Relaxed structures from a DFT study of a vacancy of S in free-standing monolayer GaS

They can include metastable forms and reference structures, such as a clean host or a free molecule. Learned potentials proposed many of the starting structures, and made any amorphous part.

A slab (Ga72S71, charge -1, net moment 1 μB), relaxed in HSE06:
143
Lattice="21.5908 0 0 -10.7954 18.6982 0 0 0 21" pbc="T T F"
S -0.002 2.126 8.093
S 3.628 2.059 8.217
S 17.957 2.057 8.209
S -1.809 5.217 8.197
S 1.808 5.212 8.203
S 7.21 2.07 8.27
S 10.794 2.071 8.274
S 14.378 2.07 8.268
S 5.407 5.197 8.268
S 9 5.201 8.285
S 12.59 5.201 8.284
S 16.183 5.198 8.265
S -3.608 8.311 8.29
S 0 8.312 8.264
S 3.608 8.308 8.293
S 7.203 8.323 8.3
S 10.795 8.328 8.305
S 14.387 8.324 8.298
S -5.408 11.434 8.311
S -1.802 11.418 8.292
S 1.803 11.418 8.292
S 5.408 11.433 8.313
S 9.001 11.449 8.319
S 12.589 11.449 8.318
S -3.599 14.532 8.295
S 0 14.528 8.293
S 3.6 14.532 8.295
S -7.211 14.563 8.317
S 7.212 14.564 8.319
S 10.796 14.574 8.316
S -5.389 17.649 8.276
S -1.795 17.645 8.284
S 1.795 17.645 8.283
S 5.389 17.648 8.274
S -9.008 17.693 8.295
S 9.008 17.693 8.293
Ga -1.795 3.107 9.246
Ga 3.602 0.011 9.348
Ga 17.988 0.011 9.345
Ga 1.786 3.104 9.257
Ga 5.388 3.104 9.318
Ga 8.997 3.113 9.34
Ga 12.592 3.113 9.339
Ga 16.2 3.105 9.314
Ga -3.582 6.208 9.325
Ga 0 6.207 9.294
Ga 3.581 6.206 9.329
Ga 7.193 6.234 9.348
Ga 14.397 6.234 9.346
Ga -1.795 9.332 9.348
Ga 1.795 9.333 9.349
Ga -3.601 18.69 9.342
Ga 0 18.691 9.345
Ga 3.601 18.691 9.341
Ga -0.001 0.135 9.351
Ga 10.795 6.24 9.355
Ga -5.396 9.35 9.366
Ga 5.396 9.349 9.368
Ga 8.996 9.367 9.373
Ga 12.595 9.368 9.372
Ga 0 12.45 9.358
Ga -7.2 12.491 9.382
Ga -3.596 12.46 9.366
Ga 3.596 12.46 9.366
Ga 7.201 12.491 9.383
Ga 10.795 12.506 9.385
Ga -9.007 15.639 9.388
Ga -5.396 15.588 9.364
Ga -1.799 15.571 9.356
Ga 1.8 15.571 9.355
Ga 5.396 15.588 9.363
Ga 9.008 15.641 9.387
Ga 1.692 2.827 11.739
Ga 19.891 2.841 11.727
Ga 3.592 0.001 11.815
Ga 18.002 0.005 11.811
Ga 0.009 0.676 11.78
Ga 5.394 3.099 11.778
Ga 8.998 3.111 11.8
Ga 12.592 3.111 11.799
Ga 16.197 3.101 11.775
Ga 0 6.12 11.756
Ga 3.546 6.13 11.79
Ga 18.042 6.134 11.787
Ga 7.186 6.23 11.808
Ga 10.795 6.239 11.815
Ga 14.403 6.23 11.806
Ga -5.383 9.327 11.827
Ga -1.788 9.296 11.808
Ga 1.788 9.296 11.809
Ga 5.382 9.326 11.829
Ga 8.993 9.369 11.834
Ga 12.597 9.369 11.833
Ga -3.591 12.446 11.827
Ga 0.001 12.435 11.82
Ga 3.592 12.447 11.827
Ga -7.202 12.5 11.842
Ga 7.203 12.503 11.843
Ga 10.795 12.524 11.846
Ga -5.396 15.586 11.825
Ga -1.798 15.566 11.817
Ga 1.801 15.567 11.817
Ga 5.398 15.588 11.824
Ga -9.028 15.716 11.849
Ga 9.034 15.723 11.848
Ga -3.6 18.689 11.804
Ga 0.001 18.69 11.806
Ga 3.603 18.691 11.803
S -1.756 5.012 12.785
S 1.751 5.005 12.788
S 0 8.217 12.847
S -9.067 17.818 12.831
S 9.076 17.83 12.827
S 3.633 2.073 12.855
S 7.208 2.073 12.858
S 10.796 2.073 12.868
S 14.384 2.075 12.856
S 17.96 2.077 12.85
S 5.392 5.173 12.855
S 8.994 5.191 12.869
S 12.596 5.192 12.868
S 16.198 5.175 12.852
S -3.58 8.242 12.858
S 3.579 8.24 12.859
S 7.196 8.305 12.887
S 10.795 8.317 12.888
S 14.394 8.306 12.885
S -5.396 11.418 12.888
S -1.794 11.383 12.88
S 1.795 11.383 12.88
S 5.397 11.419 12.888
S 9 11.449 12.901
S 12.591 11.449 12.9
S -3.593 14.527 12.886
S 0.001 14.52 12.88
S 3.596 14.528 12.886
S -7.214 14.59 12.886
S 7.219 14.596 12.885
S 10.796 14.604 12.907
S -1.795 17.649 12.871
S -5.385 17.656 12.88
S 1.798 17.65 12.87
S 5.39 17.659 12.878

A slab (Ga72S71, charge -2), relaxed in HSE06:
143
Lattice="21.5908 0 0 -10.7954 18.6982 0 0 0 21" pbc="T T F"
S 0.092 2.026 8.141
S 3.652 2.067 8.096
S 1.789 5.252 8.149
S -8.962 17.619 8.098
S 7.214 2.088 8.233
S 5.403 5.202 8.212
S 9.019 5.193 8.242
S 3.596 8.337 8.209
S 7.207 8.312 8.219
S 1.782 11.439 8.233
S 5.387 11.434 8.208
S 9 11.419 8.219
S 12.607 11.408 8.243
S -7.198 14.524 8.235
S -3.606 14.541 8.241
S 7.173 14.533 8.21
S 10.791 14.535 8.214
S -0.015 14.552 8.245
S 3.58 14.552 8.233
S 8.942 17.641 8.153
S -5.394 17.657 8.217
S -1.802 17.667 8.241
S 10.818 2.083 8.267
S 14.437 2.083 8.303
S 18.057 2.081 8.335
S -1.77 5.137 8.333
S 12.63 5.184 8.283
S 16.239 5.167 8.325
S -3.582 8.27 8.303
S -0.012 8.311 8.26
S 10.818 8.298 8.25
S 14.42 8.285 8.284
S -5.392 11.405 8.268
S -1.811 11.424 8.258
S 1.795 17.671 8.258
S 5.391 17.67 8.261
Ga 3.556 0.025 9.22
Ga 7.18 0.009 9.293
Ga 10.79 0.002 9.321
Ga 14.404 -0.001 9.344
Ga 1.866 3.139 9.255
Ga 5.358 3.103 9.262
Ga 9 3.114 9.314
Ga 3.568 6.233 9.256
Ga 7.195 6.228 9.283
Ga 10.818 6.22 9.322
Ga -1.793 9.341 9.344
Ga 1.789 9.35 9.298
Ga 9.004 9.345 9.291
Ga 12.617 9.337 9.322
Ga 5.394 9.355 9.274
Ga -7.193 12.463 9.315
Ga -3.603 12.469 9.322
Ga -0.013 12.47 9.31
Ga 3.589 12.471 9.288
Ga 7.19 12.467 9.274
Ga 10.799 12.47 9.285
Ga -9.004 15.624 9.263
Ga -5.414 15.592 9.294
Ga -1.816 15.592 9.308
Ga 1.788 15.59 9.31
Ga 5.392 15.591 9.299
Ga 8.981 15.609 9.258
Ga 10.81 18.633 9.259
Ga -1.624 3.016 9.432
Ga 12.629 3.103 9.351
Ga 16.266 3.088 9.418
Ga -3.538 6.183 9.417
Ga 0.024 6.21 9.357
Ga 14.443 6.204 9.365
Ga -5.369 9.326 9.351
Ga 7.229 18.689 9.359
Ga 3.456 0.082 11.693
Ga 21.314 0.166 11.733
Ga 5.262 3.119 11.726
Ga 1.522 3.274 11.729
Ga 7.19 6.227 11.742
Ga 3.585 6.27 11.717
Ga 5.397 9.365 11.732
Ga 3.586 12.473 11.749
Ga 7.183 12.459 11.733
Ga 10.797 12.475 11.743
Ga 8.957 15.576 11.719
Ga 12.524 15.699 11.727
Ga 7.132 0.025 11.752
Ga 10.763 0.004 11.783
Ga 17.996 0.027 11.834
Ga -0.912 2.609 11.772
Ga 8.96 3.115 11.774
Ga 12.619 3.098 11.811
Ga -0.02 6.215 11.831
Ga 10.812 6.219 11.782
Ga 14.454 6.198 11.825
Ga -5.369 9.335 11.811
Ga 9.002 9.346 11.751
Ga 12.615 9.342 11.783
Ga -1.8 9.355 11.805
Ga 1.789 9.36 11.76
Ga -7.213 12.498 11.775
Ga -3.618 12.491 11.783
Ga -0.019 12.48 11.771
Ga -5.452 15.626 11.752
Ga -1.837 15.603 11.77
Ga 1.777 15.591 11.771
Ga 5.382 15.585 11.76
Ga 3.592 18.695 11.806
Ga 16.334 3.053 11.882
Ga -3.473 6.139 11.881
S 3.424 2.142 12.754
S 7.122 2.102 12.8
S 10.768 2.081 12.844
S 5.382 5.207 12.78
S 8.988 5.199 12.829
S 7.195 8.314 12.802
S 10.798 8.309 12.832
S 3.618 8.354 12.804
S -5.414 11.448 12.845
S 1.79 11.449 12.822
S 5.391 11.431 12.808
S 8.992 11.427 12.803
S 12.586 11.431 12.83
S -1.816 11.46 12.848
S 3.574 14.539 12.822
S 7.169 14.505 12.805
S -7.256 14.596 12.801
S -3.645 14.581 12.83
S -0.032 14.561 12.832
S 10.776 14.551 12.782
S -5.5 17.719 12.772
S -1.856 17.68 12.83
S 1.761 17.657 12.848
S -9.139 17.779 12.755
S 18.108 2.037 12.885
S 14.403 2.062 12.877
S -1.704 5.108 12.882
S 12.605 5.188 12.863
S 16.234 5.17 12.904
S 1.861 5.311 12.857
S -3.579 8.307 12.877
S 14.405 8.304 12.863
S 0.011 8.355 12.851
S 8.926 17.549 12.859
S 5.362 17.627 12.852

A slab (Ga72S71, charge +2), relaxed in rev-vdW-DF2:
143
Lattice="21.6599 0 0 -10.83 18.7581 0 0 0 21" pbc="T T F"
S 0 2.083 8.13
S 3.647 2.074 8.17
S 7.23 2.084 8.209
S 10.829 2.084 8.212
S 14.429 2.084 8.206
S 18.014 2.075 8.171
S -1.815 5.247 8.169
S 1.815 5.247 8.17
S 5.429 5.218 8.202
S 9.029 5.212 8.211
S 12.63 5.212 8.21
S 16.23 5.219 8.199
S -3.616 8.346 8.207
S 3.616 8.346 8.208
S 7.223 8.34 8.212
S 10.829 8.337 8.212
S 14.436 8.34 8.211
S 0 8.352 8.196
S -5.415 11.463 8.213
S -1.806 11.466 8.212
S 1.806 11.466 8.212
S 5.415 11.463 8.214
S 9.024 11.458 8.212
S 12.636 11.458 8.212
S -7.215 14.58 8.209
S -3.608 14.587 8.213
S 0 14.589 8.214
S 3.608 14.587 8.212
S 7.215 14.58 8.209
S 10.83 14.573 8.203
S -8.998 17.688 8.173
S -5.403 17.708 8.199
S -1.803 17.715 8.212
S 1.802 17.715 8.211
S 5.403 17.708 8.196
S 8.999 17.688 8.173
Ga 1.827 3.139 9.114
Ga 19.834 3.139 9.114
Ga 10.83 18.733 9.117
Ga 10.83 0 9.307
Ga 5.452 3.144 9.287
Ga 9.037 3.134 9.306
Ga 12.623 3.133 9.305
Ga 16.206 3.145 9.284
Ga 0 6.284 9.264
Ga 3.645 6.277 9.286
Ga 7.241 6.264 9.305
Ga 10.83 6.258 9.308
Ga 14.418 6.265 9.303
Ga 18.014 6.276 9.285
Ga -1.811 9.392 9.301
Ga 1.81 9.392 9.301
Ga 5.427 9.386 9.307
Ga 9.03 9.376 9.309
Ga 12.63 9.376 9.309
Ga 16.232 9.386 9.306
Ga -3.611 12.505 9.309
Ga 0 12.509 9.308
Ga 3.611 12.505 9.309
Ga 7.22 12.491 9.308
Ga 10.83 12.48 9.306
Ga 14.439 12.491 9.308
Ga -5.407 15.62 9.302
Ga -1.802 15.63 9.308
Ga 1.802 15.63 9.307
Ga 5.407 15.621 9.301
Ga 9.022 15.589 9.288
Ga 12.639 15.589 9.288
Ga -7.193 18.743 9.267
Ga 7.193 18.742 9.265
Ga -3.596 18.756 9.301
Ga 3.596 18.756 9.3
Ga 2.127 3.31 11.567
Ga 19.535 3.312 11.566
Ga 10.831 18.388 11.569
Ga 0 6.27 11.72
Ga -7.204 18.75 11.723
Ga 7.205 18.749 11.721
Ga 10.83 0 11.769
Ga 9.038 3.135 11.769
Ga 12.622 3.135 11.768
Ga 5.474 3.155 11.756
Ga 16.184 3.155 11.753
Ga 3.664 6.29 11.755
Ga 7.245 6.267 11.768
Ga 10.829 6.258 11.771
Ga 14.414 6.267 11.766
Ga 17.995 6.29 11.754
Ga -1.806 9.386 11.762
Ga 1.805 9.386 11.762
Ga 5.428 9.386 11.77
Ga 9.03 9.376 11.772
Ga 12.629 9.375 11.772
Ga 16.231 9.386 11.769
Ga -3.61 12.505 11.771
Ga 0 12.508 11.77
Ga 3.61 12.505 11.77
Ga 7.221 12.489 11.771
Ga 10.83 12.475 11.769
Ga 14.439 12.489 11.771
Ga -5.41 15.627 11.763
Ga -1.803 15.631 11.77
Ga 1.803 15.63 11.769
Ga 5.409 15.627 11.762
Ga 9.019 15.565 11.757
Ga 12.641 15.564 11.757
Ga -3.603 18.754 11.762
Ga 3.603 18.755 11.761
S 3.584 2.089 12.836
S 18.074 2.089 12.831
S -1.797 5.188 12.832
S 1.796 5.187 12.832
S 0 8.313 12.848
S -9.041 17.734 12.835
S -5.434 17.727 12.849
S 5.435 17.728 12.848
S 9.041 17.735 12.834
S 7.219 2.083 12.864
S 10.83 2.084 12.867
S 14.441 2.083 12.863
S 5.425 5.216 12.865
S 9.028 5.211 12.869
S 12.632 5.211 12.867
S 16.235 5.216 12.863
S -3.609 8.336 12.863
S 3.608 8.336 12.864
S 7.222 8.338 12.868
S 10.83 8.336 12.869
S 14.437 8.338 12.868
S -5.415 11.463 12.869
S -1.804 11.457 12.863
S 1.804 11.457 12.863
S 5.414 11.463 12.869
S 9.024 11.459 12.87
S 12.635 11.459 12.869
S -7.219 14.59 12.866
S -3.614 14.593 12.863
S 0 14.59 12.865
S 3.615 14.593 12.862
S 7.219 14.591 12.865
S 10.83 14.577 12.866
S -1.81 17.718 12.863
S 1.81 17.718 12.861

A slab (Ga72S71, charge +1, net moment 1 μB), relaxed in rev-vdW-DF2:
143
Lattice="21.6599 0 0 -10.83 18.7581 0 0 0 21" pbc="T T F"
S 0 2.084 8.076
S 3.637 2.072 8.227
S 18.022 2.073 8.227
S -1.809 5.24 8.227
S 1.808 5.24 8.227
S 0 8.357 8.238
S -9.001 17.698 8.227
S -5.397 17.706 8.237
S 5.397 17.706 8.238
S 9.001 17.698 8.227
S 7.226 2.084 8.262
S 10.83 2.086 8.275
S 14.434 2.084 8.262
S 5.425 5.217 8.251
S 9.028 5.212 8.274
S 12.632 5.212 8.274
S 16.234 5.217 8.251
S -3.613 8.342 8.262
S 3.613 8.342 8.262
S 7.222 8.339 8.274
S 10.83 8.337 8.278
S 14.437 8.339 8.274
S -5.417 11.462 8.275
S -1.807 11.467 8.267
S 1.807 11.467 8.267
S 5.417 11.462 8.275
S 9.024 11.46 8.274
S 12.636 11.46 8.274
S -7.217 14.584 8.262
S -3.608 14.586 8.267
S 0 14.589 8.268
S 3.608 14.586 8.267
S 7.217 14.584 8.262
S 10.83 14.577 8.251
S -1.801 17.715 8.267
S 1.801 17.716 8.267
Ga 0 0.021 9.169
Ga -1.787 3.116 9.169
Ga 1.787 3.116 9.17
Ga 5.434 3.139 9.342
Ga 16.225 3.139 9.342
Ga 0 6.288 9.323
Ga 3.631 6.263 9.342
Ga 18.029 6.263 9.342
Ga 9.027 15.609 9.341
Ga 12.633 15.608 9.341
Ga -7.189 18.74 9.323
Ga 7.189 18.74 9.323
Ga 10.83 0 9.364
Ga 9.028 3.129 9.366
Ga 12.631 3.129 9.366
Ga 7.229 6.258 9.362
Ga 10.83 6.255 9.37
Ga 14.43 6.258 9.362
Ga -1.806 9.386 9.353
Ga 1.805 9.386 9.353
Ga 5.419 9.381 9.366
Ga 9.027 9.378 9.37
Ga 12.633 9.378 9.37
Ga 16.241 9.381 9.366
Ga -3.61 12.505 9.364
Ga 0 12.507 9.361
Ga 3.61 12.505 9.364
Ga 7.22 12.501 9.366
Ga 10.83 12.494 9.362
Ga 14.439 12.501 9.366
Ga -5.409 15.628 9.353
Ga -1.803 15.631 9.361
Ga 1.803 15.631 9.361
Ga 5.409 15.628 9.353
Ga -3.604 18.755 9.353
Ga 3.603 18.755 9.353
Ga 0.001 0.065 11.661
Ga -1.752 3.096 11.66
Ga 1.747 3.092 11.662
Ga 7.215 -0.001 11.814
Ga 10.83 0 11.824
Ga 14.445 0 11.814
Ga 5.404 3.14 11.802
Ga 9.019 3.128 11.828
Ga 12.641 3.128 11.828
Ga 16.255 3.14 11.802
Ga 3.616 6.236 11.802
Ga 18.043 6.237 11.802
Ga 0 6.261 11.776
Ga 7.223 6.255 11.824
Ga 10.83 6.253 11.831
Ga 14.436 6.255 11.824
Ga -5.414 9.373 11.828
Ga -1.802 9.375 11.814
Ga 1.802 9.375 11.814
Ga 5.413 9.373 11.828
Ga 9.025 9.379 11.831
Ga 12.634 9.379 11.831
Ga -7.224 12.51 11.828
Ga -3.611 12.505 11.824
Ga 0 12.504 11.822
Ga 3.61 12.505 11.824
Ga 7.224 12.51 11.828
Ga 10.83 12.501 11.824
Ga -5.417 15.636 11.814
Ga -1.806 15.632 11.822
Ga 1.806 15.632 11.822
Ga 5.417 15.636 11.814
Ga 9.042 15.634 11.801
Ga 12.618 15.634 11.801
Ga -7.213 18.754 11.776
Ga 7.213 18.754 11.776
S 3.516 2.093 12.828
S 18.143 2.094 12.829
S -1.767 5.126 12.829
S 1.766 5.124 12.827
S -9.079 17.792 12.828
S 9.081 17.793 12.827
S 7.19 2.084 12.907
S 10.83 2.085 12.917
S 14.469 2.084 12.907
S 5.403 5.203 12.91
S 9.02 5.209 12.921
S 12.639 5.209 12.921
S 16.256 5.204 12.91
S -3.596 8.311 12.907
S 0 8.313 12.903
S 3.595 8.311 12.907
S 7.216 8.333 12.921
S 10.83 8.337 12.924
S 14.443 8.334 12.921
S -5.416 11.463 12.917
S -1.805 11.454 12.911
S 1.805 11.454 12.911
S 5.416 11.463 12.917
S 9.026 11.468 12.921
S 12.634 11.468 12.921
S -7.235 14.615 12.907
S -3.617 14.594 12.911
S 0 14.59 12.914
S 3.617 14.594 12.911
S 7.235 14.615 12.907
S 10.83 14.603 12.909
S -5.436 17.728 12.903
S -1.813 17.72 12.911
S 1.813 17.72 12.911
S 5.436 17.728 12.903

A slab (Ga72S71), relaxed in rev-vdW-DF2:
143
Lattice="21.6599 0 0 -10.83 18.7581 0 0 0 21" pbc="T T F"
S 0 2.084 8.044
S 3.617 2.076 8.244
S 18.044 2.076 8.246
S -1.802 5.22 8.246
S 1.801 5.22 8.244
S -9.015 17.714 8.245
S 9.015 17.715 8.245
S 7.219 2.085 8.297
S 10.83 2.087 8.31
S 14.441 2.085 8.298
S 5.419 5.213 8.282
S 9.026 5.211 8.311
S 12.634 5.211 8.311
S 16.242 5.212 8.283
S -3.61 8.335 8.298
S 3.61 8.335 8.297
S 7.221 8.337 8.311
S 10.83 8.337 8.317
S 14.439 8.337 8.312
S 0 8.353 8.264
S -5.417 11.462 8.31
S -1.807 11.466 8.297
S 1.807 11.466 8.297
S 5.417 11.462 8.31
S 9.025 11.462 8.311
S 12.635 11.462 8.312
S -7.222 14.59 8.298
S -3.608 14.587 8.298
S 0 14.59 8.301
S 3.608 14.587 8.298
S 7.222 14.59 8.298
S 10.83 14.586 8.282
S -5.401 17.708 8.265
S -1.801 17.716 8.298
S 1.802 17.716 8.298
S 5.401 17.708 8.265
Ga 0 0.065 9.254
Ga -1.748 3.093 9.252
Ga 1.75 3.094 9.253
Ga 0 6.265 9.345
Ga -7.209 18.752 9.345
Ga 7.209 18.752 9.346
Ga 10.83 -0.001 9.394
Ga 5.398 3.126 9.366
Ga 9.02 3.124 9.399
Ga 12.64 3.124 9.399
Ga 16.262 3.126 9.367
Ga -3.601 6.239 9.367
Ga 3.601 6.238 9.366
Ga 7.214 6.25 9.395
Ga 14.445 6.25 9.395
Ga 10.83 6.251 9.406
Ga -5.411 9.376 9.399
Ga -1.8 9.378 9.381
Ga 1.799 9.379 9.38
Ga 5.411 9.376 9.399
Ga 9.024 9.38 9.406
Ga 12.636 9.38 9.406
Ga -7.221 12.511 9.399
Ga -3.609 12.506 9.394
Ga 0 12.505 9.391
Ga 3.609 12.506 9.394
Ga 7.221 12.511 9.399
Ga 10.83 12.512 9.395
Ga -9.033 15.647 9.367
Ga -5.413 15.637 9.381
Ga -1.805 15.632 9.391
Ga 1.805 15.632 9.391
Ga 5.413 15.637 9.381
Ga 9.033 15.647 9.367
Ga -3.613 18.753 9.381
Ga 3.613 18.754 9.381
Ga 0.001 0.304 11.736
Ga -1.546 2.977 11.735
Ga 1.543 2.974 11.735
Ga 3.597 0.008 11.802
Ga 7.204 0 11.841
Ga 14.456 0 11.842
Ga 18.063 0.007 11.803
Ga 5.344 3.124 11.826
Ga 16.315 3.124 11.826
Ga -3.573 6.192 11.826
Ga 0 6.237 11.802
Ga 3.572 6.192 11.825
Ga -1.797 9.365 11.841
Ga 1.797 9.365 11.841
Ga -5.423 15.646 11.842
Ga 5.423 15.646 11.842
Ga -9.059 15.695 11.826
Ga 9.059 15.695 11.826
Ga 10.83 0 11.854
Ga 9.005 3.123 11.86
Ga 12.654 3.123 11.86
Ga 7.204 6.244 11.856
Ga 10.83 6.249 11.866
Ga 14.456 6.244 11.857
Ga -5.402 9.364 11.86
Ga 5.402 9.364 11.86
Ga 9.021 9.381 11.866
Ga 12.639 9.381 11.867
Ga -7.227 12.524 11.86
Ga -3.61 12.505 11.854
Ga 0 12.501 11.852
Ga 3.61 12.505 11.854
Ga 7.226 12.524 11.86
Ga 10.83 12.524 11.857
Ga -1.809 15.634 11.852
Ga 1.809 15.634 11.852
S 3.47 2.092 12.852
S 7.168 2.086 12.925
S 10.83 2.085 12.943
S 14.491 2.086 12.925
S 18.189 2.092 12.853
S -1.742 5.086 12.853
S 1.742 5.085 12.852
S 5.385 5.193 12.933
S 16.274 5.194 12.935
S -3.585 8.291 12.925
S 0 8.306 12.928
S 3.585 8.291 12.925
S -5.416 11.463 12.943
S -1.805 11.451 12.939
S 1.805 11.451 12.939
S 5.416 11.463 12.943
S -7.247 14.634 12.925
S -3.62 14.595 12.939
S 0 14.59 12.941
S 3.62 14.595 12.939
S 7.247 14.634 12.925
S 10.83 14.624 12.934
S -5.442 17.732 12.929
S -1.815 17.722 12.939
S 1.815 17.722 12.939
S 5.442 17.731 12.929
S -9.102 17.833 12.853
S 9.102 17.834 12.852
S 9.014 5.207 12.951
S 12.646 5.207 12.951
S 7.211 8.329 12.951
S 10.83 8.337 12.956
S 14.449 8.329 12.951
S 9.027 11.475 12.951
S 12.633 11.475 12.951

A slab (Ga72S71, charge -1, net moment 1 μB), relaxed in rev-vdW-DF2:
143
Lattice="21.6599 0 0 -10.83 18.7581 0 0 0 21" pbc="T T F"
S 0.039 2.062 8.073
S 3.637 2.079 8.172
S 1.803 5.247 8.191
S 5.422 5.217 8.238
S -0.004 8.35 8.249
S 3.611 8.352 8.244
S 5.411 11.466 8.247
S 7.208 14.582 8.243
S 10.828 14.581 8.238
S -9.007 17.696 8.173
S -5.409 17.713 8.234
S 5.402 17.713 8.248
S 8.992 17.7 8.192
S 7.227 2.092 8.261
S 10.842 2.089 8.282
S 14.464 2.085 8.288
S 18.083 2.075 8.265
S -1.78 5.187 8.265
S 9.04 5.209 8.27
S 12.656 5.204 8.288
S 16.271 5.195 8.284
S -3.598 8.315 8.289
S 7.228 8.337 8.256
S 10.845 8.328 8.275
S 14.457 8.322 8.288
S -5.412 11.45 8.283
S -1.813 11.467 8.267
S 1.797 11.472 8.257
S 9.029 11.457 8.256
S 12.644 11.451 8.27
S -7.223 14.58 8.262
S -3.616 14.589 8.263
S -0.011 14.596 8.265
S 3.598 14.592 8.257
S -1.808 17.721 8.263
S 1.797 17.721 8.267
Ga 0 0.014 9.261
Ga 3.593 0.01 9.291
Ga 7.206 0.003 9.345
Ga 1.794 3.12 9.261
Ga 5.386 3.122 9.323
Ga 3.595 6.249 9.316
Ga 7.219 6.248 9.344
Ga 0.012 6.252 9.347
Ga 1.799 9.38 9.341
Ga 5.414 9.381 9.338
Ga 3.606 12.508 9.344
Ga 7.217 12.506 9.338
Ga 10.834 12.509 9.344
Ga -5.425 15.642 9.345
Ga 5.411 15.637 9.341
Ga 9.021 15.647 9.316
Ga -9.036 15.659 9.323
Ga 7.227 18.748 9.347
Ga 10.825 0 9.363
Ga -1.693 3.062 9.352
Ga 9.026 3.124 9.364
Ga 12.659 3.117 9.378
Ga 16.301 3.107 9.38
Ga -3.565 6.214 9.381
Ga 10.845 6.243 9.368
Ga 14.475 6.232 9.379
Ga -5.395 9.363 9.378
Ga -1.797 9.378 9.361
Ga 9.032 9.375 9.352
Ga 12.651 9.37 9.368
Ga -7.217 12.506 9.364
Ga -3.612 12.51 9.363
Ga -0.008 12.509 9.354
Ga -1.816 15.638 9.355
Ga 1.798 15.636 9.353
Ga 3.615 18.752 9.36
Ga 7.172 0.015 11.804
Ga 10.811 0.003 11.822
Ga 18.052 -0.001 11.813
Ga 3.519 0.053 11.752
Ga 21.47 0.252 11.752
Ga -1.243 2.801 11.792
Ga 5.306 3.131 11.784
Ga 9 3.123 11.823
Ga 12.669 3.113 11.837
Ga 16.378 3.09 11.84
Ga 1.492 3.164 11.751
Ga -3.512 6.155 11.841
Ga 7.213 6.245 11.803
Ga 10.845 6.241 11.827
Ga 14.489 6.224 11.839
Ga 0.003 6.25 11.813
Ga 3.595 6.255 11.775
Ga -5.387 9.356 11.838
Ga -1.8 9.379 11.82
Ga 1.798 9.38 11.802
Ga 5.413 9.383 11.797
Ga 9.031 9.376 11.811
Ga 12.653 9.372 11.827
Ga -7.23 12.529 11.823
Ga -3.622 12.52 11.822
Ga -0.012 12.512 11.814
Ga 3.604 12.509 11.803
Ga 7.215 12.505 11.796
Ga 10.834 12.515 11.803
Ga -1.83 15.646 11.815
Ga 1.793 15.639 11.813
Ga 5.41 15.637 11.801
Ga 9.015 15.644 11.775
Ga -5.452 15.666 11.804
Ga 12.576 15.724 11.784
Ga 3.612 18.754 11.82
S 3.433 2.133 12.81
S -9.156 17.845 12.81
S 7.155 2.1 12.881
S 10.824 2.087 12.909
S 14.494 2.076 12.906
S 18.226 2.067 12.855
S -1.701 5.065 12.855
S 1.819 5.244 12.882
S 5.397 5.214 12.876
S 9.021 5.212 12.907
S 12.656 5.203 12.921
S 16.296 5.181 12.927
S -3.576 8.294 12.906
S 0.003 8.349 12.904
S 3.614 8.347 12.88
S 7.218 8.335 12.89
S 10.836 8.333 12.909
S 14.457 8.322 12.921
S -5.42 11.467 12.91
S -1.816 11.475 12.909
S 1.799 11.47 12.894
S 5.412 11.465 12.892
S 9.025 11.466 12.89
S 12.632 11.466 12.907
S -7.267 14.638 12.881
S -3.643 14.614 12.901
S -0.019 14.6 12.902
S 3.601 14.591 12.894
S 7.213 14.582 12.88
S 10.818 14.604 12.876
S -1.843 17.732 12.901
S 1.79 17.719 12.908
S 5.405 17.707 12.904
S 9.003 17.687 12.882
S -5.491 17.76 12.869
